Relaxed structures from a DFT study of S on Ga's site in free-standing monolayer GaS

They can include metastable forms and reference structures, such as a clean host or a free molecule. Learned potentials proposed many of the starting structures, and made any amorphous part.

A slab (Ga71S73, charge +1), relaxed in rev-vdW-DF2:
144
Lattice="21.6599 0 0 -10.83 18.7581 0 0 0 21" pbc="T T F"
S 3.651 2.108 8.142
S 18.006 2.052 8.135
S 1.825 5.239 8.135
S 10.78 14.568 8.134
S -5.38 17.719 8.134
S 7.247 2.09 8.173
S 10.841 2.086 8.174
S 14.432 2.078 8.18
S 0.022 2.176 8.185
S -1.808 5.224 8.155
S 5.433 5.231 8.174
S 9.04 5.219 8.176
S 12.642 5.214 8.181
S 16.244 5.21 8.188
S -3.616 8.335 8.19
S -0.004 8.334 8.182
S 3.614 8.347 8.177
S 7.227 8.345 8.174
S 10.836 8.342 8.181
S 14.442 8.338 8.187
S -5.42 11.459 8.189
S -1.812 11.459 8.18
S 1.796 11.46 8.182
S 5.405 11.463 8.175
S 9.016 11.46 8.18
S 12.634 11.463 8.188
S -7.21 14.58 8.154
S -3.615 14.587 8.181
S -0.007 14.583 8.181
S 3.603 14.586 8.192
S 7.206 14.586 8.198
S -8.934 17.69 8.185
S -1.794 17.715 8.176
S 1.8 17.708 8.175
S 5.405 17.705 8.198
S 8.927 17.66 8.215
Ga 10.801 18.741 8.707
Ga 19.754 3.145 9.195
Ga 12.601 15.535 9.194
Ga 7.249 0.005 9.262
Ga 10.841 0.003 9.271
Ga 3.727 0.058 9.258
Ga 9.053 3.139 9.269
Ga 12.637 3.131 9.274
Ga 16.222 3.125 9.271
Ga 1.913 3.199 9.259
Ga 5.467 3.157 9.259
Ga 0.014 6.252 9.256
Ga 3.628 6.275 9.263
Ga 7.245 6.27 9.269
Ga 10.842 6.26 9.275
Ga 14.437 6.257 9.281
Ga 18.042 6.257 9.276
Ga -1.81 9.38 9.276
Ga 1.805 9.382 9.272
Ga 5.423 9.387 9.271
Ga 9.03 9.378 9.274
Ga 12.637 9.374 9.28
Ga 16.24 9.376 9.287
Ga -3.611 12.5 9.276
Ga -0.007 12.501 9.276
Ga 3.602 12.501 9.279
Ga 7.204 12.494 9.279
Ga 10.817 12.487 9.27
Ga 14.44 12.496 9.275
Ga -5.409 15.644 9.255
Ga -1.802 15.63 9.272
Ga 1.797 15.627 9.279
Ga 5.398 15.622 9.306
Ga 3.592 18.75 9.28
Ga 17.957 0.031 9.374
Ga 9.006 15.536 9.374
S 0.791 0.457 11.196
Ga 19.72 3.099 11.632
Ga 12.543 15.528 11.631
Ga 7.259 0.009 11.731
Ga 10.841 0.003 11.73
Ga 3.789 0.055 11.708
Ga 9.057 3.141 11.729
Ga 12.642 3.13 11.734
Ga 16.236 3.106 11.738
Ga 5.476 3.162 11.723
Ga 1.942 3.254 11.709
Ga 0.014 6.243 11.718
Ga 18.053 6.232 11.741
Ga 3.637 6.282 11.731
Ga 7.249 6.273 11.729
Ga 10.845 6.262 11.736
Ga 14.443 6.254 11.741
Ga -1.812 9.375 11.735
Ga 1.801 9.376 11.732
Ga 5.423 9.387 11.731
Ga 9.032 9.383 11.734
Ga 12.638 9.381 11.741
Ga 16.239 9.376 11.749
Ga -3.617 12.501 11.734
Ga -0.012 12.498 11.736
Ga 3.597 12.495 11.74
Ga 7.2 12.504 11.739
Ga 10.808 12.508 11.737
Ga 14.424 12.518 11.741
Ga -5.416 15.649 11.717
Ga -1.81 15.63 11.732
Ga 1.79 15.625 11.74
Ga 3.599 18.741 11.739
Ga 5.395 15.62 11.769
Ga 8.978 15.708 11.833
Ga 7.263 18.679 11.833
S 0.085 1.933 12.522
S -9.113 17.865 12.521
S 3.658 2.112 12.82
S 7.248 2.094 12.819
S 10.841 2.086 12.828
S 14.438 2.076 12.827
S 18.046 2.07 12.846
S -1.762 5.126 12.798
S 5.437 5.23 12.819
S 9.04 5.219 12.827
S 12.643 5.212 12.832
S 16.252 5.196 12.825
S -3.604 8.316 12.832
S -0.009 8.315 12.816
S 3.615 8.345 12.825
S 7.227 8.346 12.828
S 10.835 8.344 12.832
S 14.44 8.337 12.839
S -5.43 11.479 12.831
S -1.819 11.455 12.831
S 1.788 11.45 12.829
S 5.402 11.454 12.832
S 9.017 11.466 12.826
S 12.626 11.476 12.824
S -3.633 14.593 12.815
S -0.02 14.582 12.829
S 3.58 14.572 12.837
S 7.187 14.557 12.849
S 10.815 14.593 12.846
S -7.272 14.669 12.797
S -1.795 17.716 12.825
S 1.79 17.71 12.832
S 5.37 17.704 12.849
S 9.028 17.718 12.839
S 1.826 5.255 12.866
S -5.366 17.711 12.865

A slab (Ga71S73, net moment 1 μB), relaxed in rev-vdW-DF2:
144
Lattice="21.6599 0 0 -10.83 18.7581 0 0 0 21" pbc="T T F"
S -8.906 17.646 8.028
S -7.184 14.548 8.105
S 10.77 14.557 8.125
S -5.363 17.714 8.103
S 0.005 2.115 8.249
S 3.599 2.115 8.189
S 7.23 2.089 8.177
S 10.845 2.084 8.189
S 14.457 2.079 8.217
S 1.8 5.216 8.203
S 5.414 5.218 8.185
S 9.031 5.21 8.183
S 12.646 5.203 8.196
S 16.256 5.195 8.22
S -3.605 8.322 8.201
S -0.003 8.326 8.209
S 3.605 8.338 8.19
S 7.217 8.332 8.179
S 10.832 8.327 8.179
S 14.447 8.322 8.188
S -5.406 11.442 8.171
S 9.009 11.447 8.171
S 12.634 11.447 8.166
S -1.8 11.454 8.183
S 1.804 11.461 8.193
S 5.405 11.461 8.181
S -3.593 14.58 8.161
S 0.011 14.587 8.186
S 3.618 14.594 8.209
S 7.213 14.589 8.219
S -1.78 17.717 8.176
S 1.825 17.714 8.198
S 8.991 17.672 8.248
S 18.061 2.063 8.264
S -1.798 5.186 8.25
S 5.447 17.72 8.253
Ga -10.75 18.67 8.917
Ga 12.628 15.547 9.118
Ga 3.678 0.006 9.2
Ga 14.446 12.485 9.245
Ga -5.404 15.637 9.216
Ga 10.851 0 9.281
Ga 5.431 3.137 9.273
Ga 9.039 3.128 9.274
Ga 12.647 3.122 9.294
Ga 16.248 3.119 9.333
Ga 10.837 6.248 9.278
Ga 14.446 6.244 9.294
Ga 18.05 6.248 9.314
Ga 0.007 6.251 9.321
Ga 3.61 6.259 9.286
Ga 7.225 6.253 9.274
Ga -1.807 9.376 9.29
Ga 1.803 9.38 9.288
Ga 5.414 9.38 9.275
Ga 9.023 9.37 9.27
Ga 12.637 9.365 9.269
Ga 16.248 9.367 9.281
Ga -3.607 12.497 9.262
Ga 0 12.504 9.28
Ga 3.609 12.506 9.288
Ga 7.209 12.493 9.283
Ga 10.819 12.483 9.25
Ga -1.794 15.631 9.264
Ga 1.811 15.631 9.293
Ga 5.416 15.629 9.335
Ga -3.588 18.756 9.253
Ga 3.621 18.753 9.316
Ga 18.038 0.01 9.44
Ga 19.823 3.119 9.383
Ga 1.832 3.16 9.354
Ga 9.017 15.57 9.38
S 0.71 0.377 11.155
Ga 3.724 0.024 11.648
Ga 12.56 15.534 11.559
Ga 7.235 0.003 11.719
Ga 10.837 0 11.739
Ga 5.425 3.139 11.732
Ga 9.035 3.129 11.733
Ga 3.618 6.28 11.748
Ga 7.227 6.255 11.734
Ga 10.835 6.252 11.738
Ga -1.816 9.392 11.75
Ga 1.802 9.39 11.748
Ga 5.416 9.387 11.733
Ga 9.025 9.376 11.729
Ga 12.634 9.377 11.728
Ga 16.232 9.393 11.742
Ga -3.621 12.511 11.72
Ga -0.01 12.51 11.74
Ga 3.604 12.506 11.749
Ga 7.203 12.502 11.74
Ga 10.808 12.501 11.713
Ga 14.421 12.52 11.708
Ga -5.422 15.649 11.679
Ga -1.812 15.635 11.724
Ga -1.814 3.14 11.843
Ga 12.643 3.124 11.754
Ga 16.256 3.111 11.794
Ga 1.796 3.203 11.812
Ga -3.623 6.272 11.773
Ga 0.006 6.273 11.784
Ga 14.442 6.251 11.754
Ga 1.797 15.632 11.753
Ga 5.411 15.63 11.797
Ga 8.987 15.717 11.845
Ga 3.613 18.747 11.775
Ga 7.31 18.69 11.903
S -9.146 17.797 12.436
S -7.271 14.658 12.749
S 3.62 2.066 12.801
S 7.225 2.083 12.815
S 10.828 2.084 12.834
S 5.422 5.215 12.829
S 9.028 5.211 12.827
S 12.632 5.213 12.84
S 7.221 8.337 12.824
S 10.831 8.339 12.824
S 14.434 8.346 12.833
S -3.626 8.367 12.847
S -0.008 8.366 12.849
S 3.618 8.358 12.835
S -5.438 11.495 12.815
S -1.824 11.481 12.83
S 1.792 11.47 12.836
S 5.406 11.453 12.836
S 9.022 11.457 12.818
S 12.629 11.473 12.801
S -3.64 14.601 12.794
S -0.022 14.592 12.83
S 10.844 14.581 12.8
S -5.396 17.705 12.823
S -1.809 17.717 12.818
S 1.786 17.713 12.848
S 14.431 2.081 12.861
S 18.045 2.085 12.906
S 16.239 5.218 12.86
S -1.815 5.257 12.877
S 1.834 5.289 12.896
S 7.197 14.541 12.859
S 3.585 14.578 12.853
S 5.378 17.707 12.883
S 0.009 2.254 12.972
S 9.014 17.669 12.953

A slab (Ga71S73, charge -1), relaxed in rev-vdW-DF2:
144
Lattice="21.6599 0 0 -10.83 18.7581 0 0 0 21" pbc="T T F"
S -8.866 17.616 7.76
S -7.174 14.533 7.94
S 7.221 2.091 8.043
S 9.031 5.204 8.048
S 7.213 8.324 8.041
S 10.834 8.317 8.037
S -5.398 11.432 8.025
S 9.01 11.44 8.018
S 12.637 11.437 8.011
S 5.404 11.459 8.037
S -3.583 14.576 8.009
S 0.018 14.589 8.049
S 10.767 14.557 7.984
S -5.357 17.717 7.955
S -1.774 17.72 8.038
S 0 2.102 8.108
S 3.559 2.129 8.095
S 10.853 2.083 8.063
S 14.482 2.08 8.107
S 1.788 5.189 8.146
S 5.406 5.21 8.05
S 12.655 5.196 8.07
S 16.272 5.179 8.109
S -3.593 8.307 8.076
S -0.003 8.311 8.097
S 3.598 8.332 8.056
S 14.456 8.309 8.056
S -1.794 11.446 8.052
S 1.806 11.458 8.063
S 3.625 14.599 8.073
S 7.22 14.592 8.092
S 1.841 17.719 8.072
S 9.013 17.672 8.058
S 18.112 2.068 8.236
S -1.785 5.142 8.221
S 5.478 17.731 8.156
Ga -10.671 18.633 8.751
Ga 12.641 15.572 8.941
Ga -7.19 18.745 9.028
Ga 7.235 -0.002 9.113
Ga 5.407 3.129 9.148
Ga 9.032 3.121 9.139
Ga 7.214 6.242 9.137
Ga 10.839 6.239 9.141
Ga -5.4 9.359 9.145
Ga 5.407 9.376 9.132
Ga 9.022 9.366 9.122
Ga 12.642 9.36 9.123
Ga -3.603 12.496 9.117
Ga 0.003 12.504 9.144
Ga 3.613 12.508 9.149
Ga 7.213 12.491 9.136
Ga 10.821 12.483 9.094
Ga 14.45 12.481 9.089
Ga -5.403 15.635 9.054
Ga -1.793 15.632 9.121
Ga 0.027 18.755 9.149
Ga 12.661 3.115 9.171
Ga 16.275 3.111 9.249
Ga -3.601 6.237 9.219
Ga 14.462 6.231 9.17
Ga 3.605 6.252 9.171
Ga -1.8 9.367 9.171
Ga 1.802 9.372 9.164
Ga 1.82 15.634 9.159
Ga 5.425 15.631 9.207
Ga 9.027 15.618 9.234
Ga 3.641 18.755 9.202
Ga 1.766 3.116 9.338
Ga 0.01 6.247 9.258
Ga 7.286 18.743 9.343
Ga -1.757 3.07 9.414
S 0.489 0.296 10.969
Ga 12.559 15.589 11.385
Ga 3.633 0.011 11.478
Ga 14.414 12.532 11.55
Ga -5.432 15.654 11.515
Ga 7.206 0.004 11.576
Ga 5.389 3.129 11.604
Ga 9.023 3.122 11.599
Ga 12.651 3.118 11.631
Ga 7.214 6.244 11.597
Ga 10.834 6.246 11.6
Ga 14.452 6.244 11.63
Ga 3.609 6.285 11.625
Ga -5.426 9.404 11.604
Ga -1.814 9.397 11.631
Ga 1.801 9.392 11.625
Ga 5.411 9.389 11.59
Ga 9.024 9.374 11.581
Ga 12.635 9.377 11.581
Ga -3.625 12.52 11.575
Ga -0.01 12.517 11.603
Ga 3.607 12.511 11.61
Ga 7.204 12.497 11.59
Ga 10.809 12.503 11.554
Ga -1.819 15.639 11.58
Ga 1.799 15.635 11.619
Ga -0.002 18.756 11.607
Ga 16.285 3.109 11.705
Ga -3.619 6.289 11.67
Ga 0.008 6.275 11.717
Ga 5.415 15.631 11.666
Ga 8.991 15.743 11.713
Ga 3.617 18.749 11.657
Ga 1.656 3.121 11.823
Ga 7.356 18.679 11.819
Ga -1.669 3.09 11.911
S -9.228 17.812 12.256
S 12.628 11.474 12.646
S -3.649 14.61 12.643
S 10.857 14.581 12.622
S -7.282 14.667 12.575
S -5.441 17.706 12.644
S 3.609 2.033 12.661
S 7.213 2.079 12.677
S 10.822 2.082 12.699
S 14.43 2.08 12.75
S 5.42 5.211 12.7
S 9.026 5.208 12.687
S 12.629 5.213 12.708
S 7.221 8.336 12.675
S 10.831 8.338 12.677
S -3.639 8.4 12.729
S -0.006 8.399 12.746
S 3.627 8.376 12.707
S 14.432 8.351 12.691
S -5.448 11.511 12.666
S -1.829 11.499 12.692
S 1.794 11.484 12.699
S 5.409 11.455 12.692
S 9.027 11.454 12.666
S 7.202 14.527 12.707
S -0.027 14.601 12.69
S 3.584 14.578 12.72
S -1.828 17.718 12.675
S 1.777 17.712 12.718
S 18.052 2.07 12.819
S 16.236 5.227 12.757
S -1.844 5.31 12.784
S 1.863 5.312 12.777
S 5.376 17.702 12.754
S 8.954 17.6 12.969
S 0.029 2.445 13.24

A slab (Ga71S73, charge -2, net moment 1 μB), relaxed in rev-vdW-DF2:
144
Lattice="21.6599 0 0 -10.83 18.7581 0 0 0 21" pbc="T T F"
S -8.913 17.632 7.803
S -0.011 2.186 7.895
S 7.205 2.083 8.033
S 10.838 2.082 8.044
S 5.402 5.201 8.031
S 9.023 5.204 8.032
S 12.642 5.201 8.043
S -3.601 8.328 8.039
S 3.605 8.341 8.031
S 7.215 8.331 8.032
S 10.83 8.328 8.028
S 14.446 8.324 8.038
S -5.408 11.453 8.021
S -1.799 11.459 8.038
S 1.81 11.467 8.044
S 5.415 11.472 8.03
S 9.023 11.461 8.027
S 12.631 11.458 8.023
S -7.21 14.571 8.028
S -3.598 14.584 8.022
S 0.013 14.593 8.04
S -5.4 17.712 8.02
S -1.793 17.717 8.031
S 1.827 17.718 8.048
S 8.989 17.683 7.969
S 3.553 2.083 8.121
S 14.468 2.082 8.068
S -1.798 5.177 8.148
S 1.796 5.204 8.098
S 16.259 5.188 8.062
S -0.001 8.332 8.053
S 3.627 14.601 8.055
S 7.243 14.609 8.111
S 10.807 14.601 8.085
S 5.464 17.733 8.137
S 18.1 2.064 8.191
Ga -10.737 18.751 8.745
Ga 5.386 3.116 9.143
Ga 9.013 3.115 9.123
Ga 12.653 3.115 9.14
Ga 7.202 6.24 9.12
Ga 10.83 6.244 9.122
Ga 14.456 6.237 9.137
Ga 3.601 6.251 9.143
Ga -5.403 9.374 9.123
Ga -1.801 9.372 9.138
Ga 1.803 9.376 9.135
Ga 5.407 9.385 9.118
Ga 9.022 9.381 9.117
Ga 12.637 9.378 9.117
Ga -7.217 12.498 9.115
Ga -3.609 12.505 9.118
Ga 0.004 12.508 9.129
Ga 3.619 12.514 9.135
Ga 7.224 12.507 9.141
Ga 10.827 12.509 9.133
Ga -5.412 15.635 9.115
Ga -1.802 15.633 9.121
Ga 1.82 15.635 9.141
Ga -9.018 15.665 9.116
Ga -7.269 18.709 9.132
Ga -3.617 18.751 9.123
Ga 0.012 18.75 9.13
Ga 14.462 0 9.172
Ga 16.273 3.114 9.199
Ga -3.606 6.248 9.167
Ga 0.008 6.253 9.197
Ga 5.429 15.638 9.195
Ga -1.716 3.069 9.298
Ga 1.711 3.09 9.254
Ga 9.043 15.696 9.252
Ga 7.315 18.729 9.296
S 0.322 0.303 10.906
Ga 5.367 3.11 11.596
Ga 9.006 3.115 11.582
Ga 12.646 3.116 11.6
Ga 7.2 6.238 11.579
Ga 10.827 6.245 11.58
Ga 14.451 6.242 11.597
Ga -3.614 6.278 11.617
Ga 3.595 6.266 11.596
Ga -5.414 9.391 11.581
Ga -1.806 9.384 11.6
Ga 1.802 9.383 11.597
Ga 5.406 9.387 11.577
Ga 9.021 9.382 11.576
Ga 12.634 9.383 11.576
Ga -7.223 12.511 11.571
Ga -3.616 12.512 11.577
Ga -0.003 12.512 11.587
Ga 3.612 12.512 11.597
Ga 7.211 12.504 11.593
Ga 10.821 12.522 11.587
Ga -5.423 15.642 11.576
Ga -1.812 15.635 11.581
Ga 1.808 15.634 11.602
Ga -9.036 15.709 11.588
Ga -7.338 18.696 11.592
Ga -3.633 18.749 11.582
Ga -0.005 18.75 11.588
Ga 3.613 18.75 11.625
Ga 1.62 3.03 11.734
Ga 16.282 3.108 11.652
Ga 0.01 6.257 11.656
Ga 5.424 15.636 11.653
Ga 9.024 15.792 11.738
Ga -1.653 3.06 11.798
Ga 7.383 18.673 11.781
S 3.583 2.045 12.647
S -7.218 14.577 12.641
S 7.207 2.079 12.672
S 10.82 2.082 12.672
S 14.43 2.085 12.713
S 18.061 2.08 12.741
S 5.41 5.208 12.68
S 9.019 5.206 12.666
S 12.627 5.211 12.678
S 16.238 5.223 12.712
S -1.843 5.286 12.707
S 1.844 5.269 12.702
S 7.216 8.331 12.658
S 10.828 8.331 12.664
S 14.437 8.341 12.667
S -3.626 8.377 12.695
S -0.002 8.378 12.707
S 3.62 8.363 12.682
S 9.024 11.449 12.676
S -5.42 11.47 12.669
S -1.811 11.479 12.674
S 1.8 11.474 12.678
S 5.407 11.451 12.683
S 12.635 11.458 12.665
S 7.208 14.536 12.693
S -3.611 14.589 12.666
S -0.01 14.593 12.677
S 3.589 14.579 12.706
S 10.851 14.582 12.661
S -5.411 17.71 12.66
S -1.812 17.716 12.671
S 1.78 17.714 12.696
S 5.371 17.716 12.716
S -8.995 17.653 12.773
S 8.877 17.596 13.057
S 0 2.448 13.197
